Relaxed structures from a DFT study of an O vacancy in a stack of monoclinic HfO2(010) between TiN(001) electrodes

They can include metastable forms and reference structures, such as a clean host or a free molecule. Learned potentials proposed many of the starting structures, and made any amorphous part.

A periodic cell (Hf56N60O111Ti60), relaxed in r2SCAN:
287
Lattice="10.59 0 0 3.6134 10.0883 0 0.1023 0.1834 29.9502" pbc="T T T"
Ti 7.388 0.644 0.049
Ti 3.307 1.368 0.028
N 10.076 4.46 0.002
Ti 8.038 4.879 0.026
N 5.972 5.284 0.025
Ti 3.906 5.789 0.001
N 12.432 6.138 0.027
Ti 6.292 7.391 0.026
Ti 8.666 9.076 0.007
N 6.591 9.46 0.023
N 9.429 0.226 0.066
N 5.322 1.071 0.067
Ti 9.714 2.341 0.072
Ti 5.717 3.159 0.051
Ti 1.492 4.095 0.066
N 10.724 8.645 0.068
Ti 4.489 9.818 0.069
Ti 12.711 8.23 0.169
N 7.394 0.659 2.137
N 3.282 1.488 2.087
Ti 1.226 1.909 2.097
N 9.761 2.35 2.118
Ti 7.71 2.775 2.126
N 5.654 3.18 2.118
Ti 3.599 3.611 2.07
N 1.539 4.013 2.112
Ti 10.081 4.46 2.119
N 8.021 4.868 2.106
Ti 5.968 5.287 2.11
N 3.911 5.699 2.103
Ti 12.436 6.101 2.143
N 10.386 6.546 2.127
Ti 8.33 6.963 2.116
N 6.286 7.371 2.109
Ti 4.241 7.781 2.1
N 12.753 8.222 2.136
N 8.639 9.058 2.131
Ti 6.601 9.464 2.131
N 4.529 9.892 2.118
Ti 9.444 0.259 2.156
Ti 5.332 1.063 2.152
Ti 10.672 8.637 2.169
N 9.454 0.236 4.238
N 5.341 1.075 4.237
Ti 3.283 1.5 4.207
N 1.234 1.913 4.203
Ti 9.767 2.341 4.219
N 7.712 2.761 4.229
Ti 5.651 3.189 4.232
N 3.598 3.593 4.21
Ti 1.547 4.022 4.216
N 10.076 4.442 4.247
Ti 8.02 4.867 4.248
N 5.966 5.276 4.236
Ti 3.917 5.688 4.242
Ti 6.278 7.367 4.249
N 4.225 7.792 4.223
Ti 12.757 8.218 4.25
N 6.589 9.476 4.242
Ti 4.53 9.889 4.221
Ti 7.404 0.658 4.253
N 12.447 6.117 4.251
Ti 10.386 6.544 4.283
N 8.335 6.959 4.254
N 10.7 8.645 4.269
Ti 8.649 9.047 4.266
Ti 9.473 0.239 6.328
Ti 5.34 1.065 6.32
N 3.288 1.489 6.332
Ti 1.243 1.923 6.292
N 9.774 2.335 6.325
Ti 7.724 2.762 6.327
Ti 3.579 3.577 6.33
N 1.542 4.017 6.342
N 3.911 5.684 6.348
Ti 4.23 7.784 6.34
N 12.765 8.223 6.346
N 4.539 9.894 6.326
N 7.409 0.662 6.362
N 5.652 3.176 6.355
Ti 10.081 4.441 6.39
N 8.018 4.857 6.362
Ti 5.966 5.287 6.364
Ti 12.447 6.115 6.374
N 10.396 6.543 6.364
Ti 8.344 6.957 6.406
N 6.279 7.373 6.353
Ti 10.696 8.647 6.396
N 8.648 9.062 6.359
Ti 6.593 9.473 6.366
Ti 7.428 0.773 8.418
Ti 3.277 1.539 8.424
N 1.246 1.919 8.363
Ti 9.808 2.28 8.384
N 7.705 2.764 8.445
Ti 5.637 3.123 8.361
Ti 1.571 3.961 8.405
Ti 7.943 4.765 8.417
Ti 3.912 5.634 8.401
Ti 10.445 6.522 8.392
Ti 6.202 7.338 8.413
N 4.23 7.777 8.438
Ti 12.848 8.272 8.39
Ti 8.635 9.179 8.384
Ti 4.537 9.922 8.388
N 9.489 0.24 8.481
N 5.354 1.091 8.45
N 3.591 3.553 8.465
N 10.062 4.432 8.575
N 5.941 5.235 8.627
N 12.463 6.142 8.555
N 8.367 6.957 8.551
N 10.692 8.675 8.556
N 6.594 9.466 8.555
O 7.743 0.64 10.538
O 3.178 1.427 10.482
O 9.968 2.251 10.479
O 6.431 7.367 10.521
O 4.54 9.904 10.469
O 12.038 4.243 10.576
O 7.988 4.942 10.586
O 3.766 5.273 10.552
O 12.677 8.332 10.563
O 10.478 6.58 10.684
Hf 8.369 6.919 10.713
O 8.613 9.012 10.698
Hf 10.678 8.952 10.723
Hf 9.984 4.156 10.777
Hf 6.461 9.564 10.797
Hf 12.641 6.29 10.892
Hf 9.725 0.334 11.166
Hf 5.699 5.34 11.245
O 5.277 3.302 11.391
Hf 3.212 3.188 11.451
O 4.908 6.759 12.368
O 9.614 4.195 12.792
O 8.541 6.882 12.841
O 11 9.024 12.782
O 6.286 9.295 12.826
O 9.38 1.433 12.908
O 12.567 6.174 12.851
O 3.318 9.153 12.852
O 3.895 1.789 12.97
O 1.767 3.312 12.971
O 6.627 4.692 12.967
Hf 5.385 3.089 13.607
Hf 4.735 8.031 13.772
Hf 10.68 2.811 13.924
Hf 9.916 7.845 14.005
Hf 2.782 4.96 14.214
Hf 8.206 5.075 14.15
Hf 3.722 0.29 14.283
Hf 12.694 10.001 14.285
O 5.547 1.167 14.774
O 9.986 6.119 14.918
O 4.475 6.196 14.865
O 10.773 1.06 14.962
O 8.589 8.823 15.174
O 6.804 3.773 15.277
O 5.958 8.865 15.336
O 1.424 3.746 15.392
O 4.161 3.675 15.355
O 9.413 3.716 15.361
O 3.31 8.726 15.435
O 11.253 8.759 15.368
O 7.273 6.27 15.582
O 2.813 1.22 15.744
O 8.154 1.161 15.69
O 12.601 6.146 15.814
Hf 6.419 0.177 16.331
Hf 5.521 5.177 16.273
Hf 10.868 5.135 16.468
Hf 4.718 10.166 16.473
Hf 8.113 2.896 16.819
Hf 7.281 7.919 16.797
Hf 2.855 2.933 16.875
Hf 12.614 7.875 16.881
O 1.127 1.836 17.541
O 6.389 1.846 17.472
O 5.57 6.894 17.454
O 10.85 6.879 17.527
O 8.728 9.316 17.77
O 4.28 4.307 17.858
O 6.919 4.291 17.94
O 9.56 4.265 17.886
O 3.443 9.313 17.924
O 1.624 4.286 18.005
O 6.101 9.319 17.964
O 11.374 9.325 17.975
O 9.03 1.836 18.336
O 3.773 1.858 18.34
O 8.207 6.881 18.305
O 2.924 6.877 18.394
Hf 5.518 2.926 18.982
Hf 10.783 2.885 19.011
Hf 4.678 7.912 19.009
Hf 9.938 7.957 18.976
Hf 8.21 5.129 19.418
Hf 7.384 10.2 19.409
Hf 12.65 10.187 19.426
Hf 2.939 5.133 19.457
O 5.527 1.164 20.081
O 10.779 1.157 20.089
O 4.692 6.177 20.087
O 9.955 6.207 20.089
O 1.507 3.747 20.479
O 6.81 3.744 20.464
O 5.941 8.809 20.456
O 8.592 8.82 20.527
O 11.229 8.797 20.49
O 9.437 3.749 20.554
O 4.17 3.752 20.567
O 3.3 8.8 20.554
O 2.872 1.144 20.907
O 7.296 6.201 20.89
O 8.153 1.146 20.964
O 12.637 6.195 20.955
Hf 1.104 0.147 21.568
Hf 6.411 0.133 21.592
Hf 5.606 5.137 21.592
Hf 10.874 5.153 21.557
Hf 2.884 2.848 22.036
Hf 7.299 7.92 21.98
Hf 12.614 7.945 22.013
Hf 8.216 2.856 22.094
O 1.15 1.86 22.682
O 10.915 6.838 22.737
O 5.565 6.885 22.694
O 6.45 1.801 22.814
O 9.603 4.348 23.029
O 3.436 9.402 23.046
O 6.938 4.25 23.098
O 1.741 4.258 23.102
O 4.314 4.283 23.102
O 6.115 9.341 23.069
O 8.72 9.348 23.081
O 11.394 9.309 23.116
O 8.236 6.869 23.432
O 9.264 1.833 23.538
O 3.732 1.836 23.605
O 2.941 6.97 23.587
Hf 4.701 8.109 24.146
Hf 10.88 3.043 24.196
Hf 9.933 7.912 24.156
Hf 5.462 2.903 24.262
Hf 2.997 5.214 24.533
Hf 8.174 5.151 24.581
Hf 7.341 10.076 24.617
Hf 12.609 10.104 24.638
O 5.198 1.251 25.524
O 11.866 4.81 25.468
O 4.738 6.565 25.524
O 0.922 1.85 25.636
O 9.373 3.776 25.627
O 6.8 3.918 25.6
O 9.618 6.35 25.575
O 8.555 8.722 25.596
O 11.144 8.882 25.566
O 5.861 9.061 25.611
O 4.14 3.971 25.722
O 3.297 8.872 25.686
O 7.97 1.35 25.759
Hf 10.002 10.153 26.621
Hf 6.036 5.429 26.91
Hf 10.532 4.859 27.035
Hf 7.92 2.859 27.207
Hf 8.499 7.265 27.224
Hf 4.578 8.132 27.195
Hf 1.17 1.821 27.619
O 8.133 5.06 27.735
O 3.196 1.812 27.805
Hf 3.725 3.742 27.768
O 6.444 7.358 27.754
O 9.885 2.792 27.885
O 5.845 3.506 27.89
O 1.648 4.028 27.885
O 4.131 5.923 27.854
O 10.389 6.643 27.93
O 4.513 9.982 27.94
O 8.917 9.149 27.988
O 7.345 1.073 28.057
N 4.296 7.985 29.777
N 1.299 2.056 29.895
N 7.819 2.966 29.904
N 3.701 3.782 29.891
Ti 10.511 6.745 29.939
N 8.432 7.146 29.884

A periodic cell (Hf56N60O111Ti60), relaxed in r2SCAN:
287
Lattice="10.59 0 0 3.6134 10.0883 0 0.1023 0.1834 29.9502" pbc="T T T"
Ti 3.294 1.376 0.034
N 10.063 4.469 0.003
Ti 8.026 4.888 0.033
N 5.959 5.294 0.03
Ti 3.893 5.797 0.005
N 12.419 6.148 0.03
Ti 10.395 6.569 -0.002
Ti 6.28 7.399 0.032
Ti 8.651 9.088 0.015
N 6.578 9.469 0.026
N 9.414 0.236 0.071
Ti 7.374 0.653 0.057
N 5.309 1.079 0.073
Ti 9.7 2.352 0.079
Ti 5.705 3.168 0.064
Ti 1.479 4.106 0.072
N 10.71 8.656 0.072
Ti 4.477 9.828 0.075
Ti 12.696 8.24 0.172
N 7.378 0.672 2.146
N 3.267 1.5 2.094
Ti 1.211 1.919 2.101
N 9.746 2.362 2.125
Ti 7.695 2.785 2.132
N 5.639 3.19 2.118
Ti 3.583 3.622 2.077
N 1.524 4.025 2.118
Ti 10.066 4.472 2.121
N 8.006 4.879 2.112
Ti 5.953 5.298 2.118
N 3.896 5.71 2.107
Ti 12.421 6.114 2.147
N 10.371 6.558 2.133
Ti 8.316 6.975 2.121
N 6.271 7.382 2.111
Ti 4.224 7.793 2.102
N 12.737 8.234 2.14
N 8.623 9.07 2.137
Ti 6.585 9.477 2.135
N 4.513 9.904 2.123
Ti 9.428 0.27 2.162
Ti 5.317 1.076 2.16
Ti 10.657 8.651 2.174
N 9.434 0.251 4.244
N 5.323 1.092 4.249
Ti 3.266 1.514 4.218
N 1.215 1.927 4.207
Ti 9.748 2.356 4.227
N 7.691 2.777 4.242
Ti 5.634 3.204 4.213
N 3.582 3.607 4.221
Ti 1.527 4.036 4.221
N 5.95 5.288 4.242
N 4.207 7.806 4.223
N 6.571 9.491 4.245
Ti 4.513 9.905 4.224
Ti 7.384 0.675 4.269
N 10.06 4.456 4.253
Ti 8.005 4.879 4.255
Ti 3.901 5.702 4.25
N 12.43 6.131 4.256
Ti 10.368 6.556 4.285
N 8.318 6.973 4.258
Ti 6.262 7.381 4.252
Ti 12.738 8.233 4.257
N 10.682 8.661 4.275
Ti 8.632 9.061 4.27
Ti 9.45 0.258 6.336
Ti 5.323 1.114 6.336
N 3.268 1.509 6.335
Ti 1.227 1.942 6.295
N 9.748 2.353 6.332
Ti 7.675 2.786 6.348
Ti 3.582 3.593 6.344
N 1.529 4.03 6.345
Ti 4.212 7.797 6.338
N 12.746 8.239 6.347
N 4.519 9.912 6.325
N 7.386 0.681 6.374
N 5.629 3.195 6.392
Ti 10.059 4.453 6.4
N 7.997 4.871 6.366
Ti 5.944 5.275 6.369
N 3.893 5.7 6.355
Ti 12.427 6.128 6.381
N 10.376 6.556 6.366
Ti 8.324 6.968 6.407
N 6.261 7.382 6.352
Ti 10.674 8.662 6.403
N 8.63 9.087 6.362
Ti 6.576 9.493 6.366
Ti 7.399 0.798 8.429
Ti 3.247 1.542 8.417
N 1.223 1.935 8.364
Ti 9.797 2.29 8.386
Ti 1.546 3.981 8.402
Ti 7.925 4.777 8.418
Ti 3.902 5.671 8.414
Ti 10.424 6.542 8.394
Ti 6.184 7.37 8.405
N 4.209 7.801 8.428
Ti 12.828 8.291 8.387
Ti 8.616 9.191 8.382
Ti 4.515 9.934 8.38
N 9.467 0.256 8.491
N 5.328 1.102 8.471
N 7.678 2.782 8.466
N 3.548 3.586 8.473
N 6.575 9.483 8.55
Ti 5.584 3.143 8.595
N 10.047 4.445 8.578
N 5.931 5.276 8.596
N 12.443 6.16 8.562
N 8.348 6.975 8.553
N 10.672 8.691 8.561
O 3.145 1.425 10.483
O 9.953 2.262 10.488
O 6.39 7.372 10.501
O 4.521 9.902 10.463
O 7.723 0.651 10.557
O 12.063 4.236 10.592
O 7.981 4.947 10.595
O 3.8 5.434 10.577
O 12.657 8.345 10.563
O 5.282 3.311 10.66
O 10.447 6.584 10.696
Hf 8.331 6.936 10.696
O 8.591 9.018 10.726
Hf 10.657 8.96 10.715
Hf 9.99 4.171 10.755
Hf 6.441 9.564 10.775
Hf 12.616 6.299 10.86
Hf 9.713 0.335 11.151
Hf 5.761 5.227 11.233
Hf 3.308 3.204 11.369
O 5.245 6.642 12.549
O 9.697 4.195 12.795
O 12.653 6.196 12.842
O 10.99 9.008 12.787
O 3.341 9.096 12.848
O 6.279 9.344 12.821
O 9.423 1.41 12.911
O 4.097 1.776 12.892
O 6.734 4.306 12.876
O 8.524 6.82 12.853
O 1.895 3.299 12.994
Hf 5.436 3.024 13.819
Hf 4.786 8 13.774
Hf 10.753 2.798 13.899
Hf 9.914 7.816 13.991
Hf 8.221 5.026 14.114
Hf 2.797 4.981 14.213
Hf 3.75 0.28 14.25
Hf 12.732 9.973 14.277
O 5.571 1.151 14.829
O 9.986 6.094 14.916
O 4.464 6.174 14.923
O 10.8 1.05 14.96
O 8.598 8.819 15.15
O 4.177 3.66 15.346
O 9.423 3.685 15.334
O 6.816 3.769 15.335
O 5.982 8.847 15.33
O 1.439 3.74 15.392
O 11.268 8.728 15.363
O 3.335 8.716 15.451
O 7.282 6.248 15.56
O 8.18 1.135 15.692
O 2.83 1.221 15.698
O 12.591 6.136 15.789
Hf 5.543 5.191 16.319
Hf 6.466 0.133 16.363
Hf 10.87 5.118 16.461
Hf 4.738 10.144 16.465
Hf 8.147 2.87 16.829
Hf 7.313 7.902 16.789
Hf 2.858 2.908 16.884
Hf 12.633 7.857 16.879
O 1.155 1.814 17.542
O 6.426 1.819 17.488
O 5.607 6.887 17.471
O 10.873 6.856 17.534
O 8.754 9.287 17.767
O 9.576 4.24 17.879
O 4.294 4.284 17.853
O 3.467 9.3 17.929
O 1.641 4.267 18.003
O 6.938 4.27 17.956
O 6.13 9.306 17.954
O 11.399 9.303 17.973
O 3.798 1.833 18.325
O 9.06 1.812 18.337
O 8.231 6.855 18.294
O 2.953 6.854 18.377
Hf 5.537 2.906 18.988
Hf 10.801 2.87 19.018
Hf 4.694 7.908 19.018
Hf 9.956 7.931 18.985
Hf 8.223 5.112 19.427
Hf 7.398 10.184 19.415
Hf 12.67 10.17 19.437
Hf 2.952 5.121 19.463
O 5.539 1.147 20.084
O 10.796 1.142 20.092
O 4.702 6.166 20.087
O 9.966 6.189 20.093
O 1.52 3.736 20.479
O 6.822 3.728 20.473
O 9.452 3.731 20.549
O 5.955 8.802 20.453
O 8.605 8.802 20.524
O 11.243 8.785 20.488
O 4.182 3.738 20.563
O 3.315 8.783 20.555
O 2.885 1.135 20.904
O 7.305 6.189 20.886
O 12.646 6.186 20.949
O 8.167 1.134 20.965
Hf 1.118 0.137 21.58
Hf 5.616 5.125 21.598
Hf 10.887 5.138 21.566
Hf 10.039 10.209 21.6
Hf 2.895 2.838 22.042
Hf 7.311 7.907 21.985
Hf 12.625 7.933 22.021
Hf 8.224 2.845 22.101
O 1.16 1.85 22.684
O 10.926 6.828 22.738
O 5.576 6.876 22.693
O 6.459 1.791 22.816
O 9.608 4.337 23.023
O 3.445 9.391 23.047
O 1.747 4.248 23.101
O 6.944 4.24 23.101
O 4.318 4.273 23.101
O 6.125 9.329 23.068
O 8.729 9.337 23.078
O 11.405 9.3 23.116
O 8.249 6.856 23.428
O 9.272 1.824 23.541
O 3.739 1.824 23.604
O 2.95 6.959 23.586
Hf 10.882 3.039 24.206
Hf 9.941 7.902 24.161
Hf 4.708 8.099 24.155
Hf 5.465 2.896 24.269
Hf 2.999 5.205 24.542
Hf 8.173 5.146 24.592
Hf 7.345 10.067 24.623
Hf 12.615 10.1 24.648
O 5.203 1.243 25.525
O 11.863 4.803 25.465
O 4.734 6.553 25.523
O 0.914 1.844 25.642
O 9.373 3.775 25.626
O 6.797 3.912 25.604
O 9.619 6.347 25.577
O 8.559 8.715 25.593
O 11.148 8.877 25.567
O 5.864 9.059 25.611
O 4.136 3.956 25.72
O 3.3 8.863 25.686
O 7.979 1.344 25.767
Hf 10.005 10.147 26.627
Hf 6.032 5.431 26.914
Hf 10.526 4.861 27.043
Hf 7.913 2.86 27.218
Hf 8.494 7.267 27.232
Hf 4.567 8.129 27.214
Hf 1.162 1.825 27.631
O 8.128 5.063 27.733
O 3.187 1.816 27.807
Hf 3.718 3.744 27.777
O 6.436 7.359 27.753
O 9.877 2.8 27.887
O 5.836 3.514 27.893
O 1.641 4.036 27.886
O 4.123 5.927 27.852
O 10.382 6.648 27.932
O 4.502 9.984 27.939
O 8.906 9.154 27.987
O 7.332 1.079 28.061
N 4.282 7.992 29.771
N 1.287 2.064 29.897
N 7.807 2.975 29.906
N 3.689 3.79 29.895
N 8.419 7.154 29.884

A periodic cell (Hf56N60O111Ti60), relaxed in r2SCAN:
287
Lattice="10.59 0 0 3.6134 10.0883 0 0.1023 0.1834 29.9502" pbc="T T T"
Ti 3.304 1.362 0.028
N 10.073 4.454 0.002
Ti 8.035 4.874 0.027
N 5.969 5.278 0.025
Ti 3.904 5.782 0.002
N 12.429 6.132 0.027
Ti 6.289 7.386 0.026
Ti 8.663 9.07 0.008
N 6.589 9.454 0.023
N 9.426 0.219 0.066
Ti 7.386 0.638 0.05
N 5.319 1.064 0.066
Ti 9.711 2.336 0.071
Ti 5.714 3.153 0.051
Ti 1.489 4.088 0.066
N 10.721 8.639 0.069
Ti 4.486 9.814 0.069
Ti 12.708 8.223 0.169
N 7.391 0.651 2.137
N 3.279 1.48 2.087
Ti 1.223 1.901 2.096
N 9.758 2.342 2.117
Ti 7.707 2.767 2.126
N 5.651 3.172 2.117
Ti 3.596 3.603 2.069
N 1.536 4.006 2.113
Ti 10.078 4.453 2.119
N 8.018 4.861 2.107
Ti 5.965 5.281 2.11
N 3.907 5.692 2.102
Ti 12.433 6.094 2.144
N 10.383 6.538 2.129
Ti 8.327 6.956 2.116
N 6.282 7.363 2.11
Ti 4.238 7.774 2.099
N 12.75 8.214 2.136
N 8.636 9.05 2.132
Ti 6.597 9.456 2.131
N 4.526 9.885 2.119
Ti 9.441 0.251 2.156
Ti 5.329 1.055 2.152
Ti 10.669 8.63 2.17
N 9.45 0.227 4.237
N 5.338 1.066 4.236
Ti 3.279 1.49 4.207
N 1.23 1.904 4.203
Ti 9.763 2.332 4.22
N 7.708 2.752 4.228
Ti 5.647 3.18 4.231
N 3.594 3.584 4.208
Ti 1.543 4.013 4.217
N 10.072 4.433 4.247
Ti 8.016 4.858 4.248
N 5.962 5.267 4.235
Ti 3.913 5.68 4.242
N 4.222 7.783 4.224
N 6.585 9.466 4.243
Ti 4.527 9.88 4.222
Ti 7.4 0.648 4.252
N 12.443 6.108 4.252
Ti 10.382 6.535 4.284
N 8.331 6.949 4.256
Ti 6.274 7.357 4.251
Ti 12.754 8.209 4.25
N 10.696 8.636 4.27
Ti 8.645 9.037 4.267
Ti 9.469 0.227 6.327
Ti 5.336 1.051 6.317
N 3.284 1.477 6.329
Ti 1.238 1.911 6.293
N 9.77 2.325 6.324
Ti 7.72 2.751 6.323
Ti 3.574 3.566 6.327
N 1.537 4.006 6.341
N 3.907 5.673 6.346
Ti 4.226 7.773 6.344
N 12.761 8.212 6.348
N 4.535 9.884 6.328
N 7.405 0.65 6.361
N 5.648 3.165 6.351
Ti 10.077 4.43 6.388
N 8.014 4.845 6.365
Ti 5.961 5.277 6.363
Ti 12.442 6.106 6.374
N 10.391 6.531 6.367
Ti 8.339 6.944 6.411
N 6.275 7.361 6.356
Ti 10.691 8.635 6.397
N 8.644 9.049 6.36
Ti 6.588 9.46 6.37
Ti 7.423 0.76 8.419
N 5.352 1.077 8.442
Ti 3.279 1.526 8.418
N 1.243 1.909 8.368
Ti 9.797 2.271 8.382
N 7.699 2.75 8.44
Ti 5.633 3.113 8.354
Ti 1.566 3.948 8.402
Ti 7.942 4.748 8.424
Ti 3.909 5.619 8.4
Ti 10.436 6.507 8.396
Ti 6.196 7.316 8.417
N 4.224 7.765 8.442
Ti 12.844 8.262 8.391
Ti 8.631 9.162 8.387
Ti 4.53 9.915 8.393
N 9.483 0.229 8.477
N 3.588 3.539 8.459
N 10.059 4.42 8.584
N 5.938 5.219 8.622
N 12.458 6.136 8.556
N 8.357 6.943 8.56
N 10.688 8.661 8.558
N 6.589 9.447 8.56
O 7.731 0.62 10.534
O 3.24 1.392 10.463
O 9.915 2.239 10.458
O 3.757 5.268 10.53
O 4.537 9.906 10.473
O 12.04 4.251 10.556
O 8.002 4.914 10.591
O 6.407 7.333 10.564
O 12.679 8.322 10.575
O 10.472 6.574 10.686
Hf 8.361 6.888 10.724
Hf 10.672 8.929 10.722
O 8.608 8.985 10.697
Hf 9.999 4.125 10.81
Hf 6.457 9.551 10.781
Hf 12.642 6.277 10.884
Hf 9.714 0.34 11.176
Hf 5.653 5.349 11.281
O 5.25 3.317 11.44
Hf 3.143 3.132 11.453
O 4.765 6.726 12.423
O 1.499 2.725 12.62
O 9.593 4.201 12.809
O 12.499 6.035 12.842
O 11.003 9 12.79
O 6.292 9.273 12.829
O 9.268 1.418 12.918
O 8.528 6.886 12.85
O 3.317 9.181 12.862
O 3.909 1.784 12.976
O 6.596 4.736 13.003
Hf 5.367 3.096 13.608
Hf 4.75 8.098 13.769
Hf 10.659 2.751 13.878
Hf 9.889 7.859 14.014
Hf 8.214 5.079 14.166
Hf 3.714 0.299 14.287
Hf 2.939 5.163 14.286
Hf 12.656 9.998 14.292
O 5.529 1.191 14.802
O 9.987 6.141 14.92
O 4.526 6.284 14.95
O 10.728 1.048 14.981
O 1.498 3.811 15.215
O 8.574 8.846 15.185
O 6.835 3.777 15.287
O 4.213 3.742 15.381
O 9.436 3.746 15.398
O 3.303 8.722 15.435
O 11.231 8.773 15.385
O 5.957 8.894 15.352
O 7.296 6.285 15.611
O 8.146 1.167 15.707
O 2.797 1.251 15.726
O 12.602 6.195 15.831
Hf 6.408 0.201 16.346
Hf 5.588 5.175 16.33
Hf 10.889 5.124 16.43
Hf 4.705 10.185 16.476
Hf 8.137 2.908 16.822
Hf 7.286 7.941 16.815
Hf 2.871 2.953 16.85
Hf 12.602 7.914 16.905
O 1.119 1.878 17.505
O 6.396 1.867 17.488
O 5.596 6.905 17.492
O 10.845 6.877 17.524
O 8.727 9.331 17.782
O 4.297 4.323 17.876
O 6.934 4.312 17.939
O 9.582 4.286 17.897
O 3.44 9.334 17.928
O 1.648 4.3 17.958
O 6.095 9.346 17.971
O 11.37 9.34 17.991
O 3.771 1.875 18.324
O 9.038 1.85 18.346
O 8.213 6.898 18.319
O 2.927 6.897 18.397
Hf 5.521 2.935 18.993
Hf 10.792 2.902 19.005
Hf 4.68 7.93 19.018
Hf 9.943 7.959 18.978
Hf 3.771 0.128 19.412
Hf 8.225 5.143 19.425
Hf 12.652 10.206 19.439
Hf 2.946 5.148 19.451
O 5.522 1.18 20.089
O 10.791 1.17 20.082
O 4.687 6.194 20.097
O 9.958 6.22 20.101
O 1.515 3.768 20.456
O 6.817 3.758 20.462
O 5.944 8.823 20.461
O 8.593 8.835 20.531
O 11.231 8.808 20.498
O 4.174 3.766 20.572
O 9.447 3.759 20.56
O 3.302 8.818 20.559
O 2.872 1.161 20.906
O 7.298 6.213 20.892
O 8.154 1.16 20.969
O 12.639 6.208 20.953
Hf 6.412 0.14 21.598
Hf 1.106 0.16 21.572
Hf 5.61 5.15 21.595
Hf 10.883 5.161 21.562
Hf 2.89 2.86 22.039
Hf 7.303 7.932 21.983
Hf 12.615 7.954 22.016
Hf 8.219 2.868 22.099
O 1.15 1.877 22.677
O 10.919 6.846 22.741
O 5.569 6.896 22.697
O 6.451 1.812 22.816
O 9.607 4.358 23.032
O 3.438 9.412 23.049
O 1.744 4.27 23.095
O 4.317 4.293 23.106
O 6.94 4.26 23.098
O 11.395 9.32 23.119
O 6.115 9.354 23.07
O 8.722 9.356 23.084
O 8.239 6.877 23.433
O 9.266 1.842 23.54
O 3.731 1.844 23.605
O 2.942 6.978 23.588
Hf 4.702 8.118 24.149
Hf 10.881 3.053 24.199
Hf 9.934 7.918 24.159
Hf 5.463 2.91 24.264
Hf 3 5.222 24.537
Hf 8.175 5.159 24.585
Hf 7.34 10.082 24.622
Hf 12.611 10.113 24.642
O 5.197 1.256 25.525
O 11.865 4.805 25.464
O 4.734 6.568 25.525
O 0.915 1.848 25.634
O 9.373 3.78 25.628
O 6.8 3.922 25.599
O 9.621 6.355 25.576
O 8.554 8.726 25.597
O 11.145 8.887 25.568
O 5.862 9.065 25.613
O 4.141 3.975 25.722
O 3.297 8.876 25.688
O 7.966 1.356 25.758
Hf 10 10.155 26.623
Hf 6.033 5.429 26.91
Hf 10.531 4.858 27.038
Hf 7.919 2.86 27.209
Hf 8.498 7.265 27.227
Hf 4.573 8.129 27.2
Hf 1.168 1.818 27.617
O 8.131 5.059 27.735
O 3.193 1.807 27.8
Hf 3.724 3.737 27.768
O 6.441 7.356 27.754
O 9.883 2.79 27.884
O 5.843 3.504 27.887
O 1.647 4.025 27.883
O 4.128 5.919 27.853
O 10.388 6.641 27.931
O 4.512 9.979 27.94
O 8.916 9.148 27.989
O 7.347 1.071 28.057
N 4.292 7.979 29.775
N 1.297 2.05 29.893
N 7.816 2.961 29.903
N 3.699 3.775 29.89
Ti 10.509 6.739 29.941
N 8.429 7.141 29.883
